Relaxed crystal structures

Co(OH)2 (C2/m), relaxed in r2SCAN+U:
{"group": "C2/m", "cell": {"a": 5.526, "b": 3.177, "c": 4.608, "beta": 91.15}, "sites": [["Co", "2a", 0, 0, 0], ["O", "4i", 0.3349, 0, 0.7732], ["H", "4i", 0.3355, 0, 0.5642]]}

Ba2Co4O7 (Imm2), relaxed in r2SCAN+U:
{"group": "Imm2", "cell": {"a": 6.603, "b": 6.45, "c": 9.443}, "sites": [["Ba", "2a", 0, 0, 0.49], ["Ba", "2b", 0, 0.5, 0.1984], ["Co", "4c", 0.2423, 0, 0.1113], ["Co", "4d", 0, 0.2492, 0.8683], ["O", "2a", 0, 0, 0.2228], ["O", "2a", 0, 0, 0.7624], ["O", "8e", 0.2107, 0.2422, 0.017], ["O", "2b", 0, 0.5, 0.7312]]}
